Relaxed crystal structures

Y5Ru2 (C2/c), relaxed in r2SCAN+rVV10:
{"group": "C2/c", "cell": {"a": 15.755, "b": 6.354, "c": 7.248, "beta": 97.19}, "sites": [["Y", "4e", 0, 0.0784, 0.25], ["Y", "8f", 0.0934, 0.3881, 0.9123], ["Y", "8f", 0.2161, 0.0753, 0.3146], ["Ru", "8f", 0.1109, 0.2157, 0.5758]]}

Y2RuSi3 (P6/mmm), relaxed in r2SCAN+rVV10:
{"group": "P6/mmm", "cell": {"a": 8.186, "c": 3.916}, "sites": [["Y", "1a", 0, 0, 0], ["Y", "3f", 0.5, 0, 0], ["Ru", "2d", "1/3", "2/3", 0.5], ["Si", "6m", 0.167, 0.334, 0.5]]}

Y6Ru2N3 (P4/mmm), relaxed in r2SCAN+rVV10:
{"group": "P4/mmm", "cell": {"a": 3.452, "c": 16.387}, "sites": [["Y", "1a", 0, 0, 0], ["Ru", "2h", 0.5, 0.5, 0.1075], ["Y", "2g", 0, 0, 0.1999], ["N", "2g", 0, 0, 0.3485], ["Y", "2h", 0.5, 0.5, 0.356], ["Y", "1b", 0, 0, 0.5], ["N", "1d", 0.5, 0.5, 0.5]]}

Y7Ru2N4 (I4/mmm), relaxed in r2SCAN+rVV10:
{"group": "I4/mmm", "cell": {"a": 3.451, "c": 37.686}, "sites": [["Y", "2a", 0, 0, 0], ["Ru", "4e", 0, 0, 0.4533], ["Y", "4e", 0, 0, 0.087], ["N", "4e", 0, 0, 0.1514], ["Y", "4e", 0, 0, 0.3448], ["Y", "4e", 0, 0, 0.2183], ["N", "4e", 0, 0, 0.2829]]}

Y8Ru4N3 (P4/mmm), relaxed in r2SCAN+rVV10:
{"group": "P4/mmm", "cell": {"a": 3.433, "c": 23.15}, "sites": [["Y", "1a", 0, 0, 0], ["Ru", "2h", 0.5, 0.5, 0.0734], ["Y", "2g", 0, 0, 0.1443], ["Ru", "2h", 0.5, 0.5, 0.2218], ["Y", "2g", 0, 0, 0.2867], ["N", "2g", 0, 0, 0.3924], ["Y", "2h", 0.5, 0.5, 0.3977], ["Y", "1b", 0, 0, 0.5], ["N", "1d", 0.5, 0.5, 0.5]]}

Y8Ru4N3 (P4mm), relaxed in r2SCAN+rVV10:
{"group": "P4mm", "cell": {"a": 3.42, "c": 23.953}, "sites": [["Y", "1a", 0, 0, 0], ["N", "1b", 0.5, 0.5, -0.0077], ["Y", "1b", 0.5, 0.5, 0.1024], ["N", "1a", 0, 0, 0.0929], ["Ru", "1a", 0, 0, 0.182], ["Y", "1b", 0.5, 0.5, 0.2464], ["Ru", "1a", 0, 0, 0.3208], ["Y", "1b", 0.5, 0.5, 0.3842], ["Y", "1a", 0, 0, 0.5115], ["Ru", "1b", 0.5, 0.5, 0.5759], ["Y", "1a", 0, 0, 0.6497], ["Ru", "1b", 0.5, 0.5, 0.7234], ["Y", "1a", 0, 0, 0.7878], ["N", "1a", 0, 0, 0.887], ["Y", "1b", 0.5, 0.5, 0.8976]]}
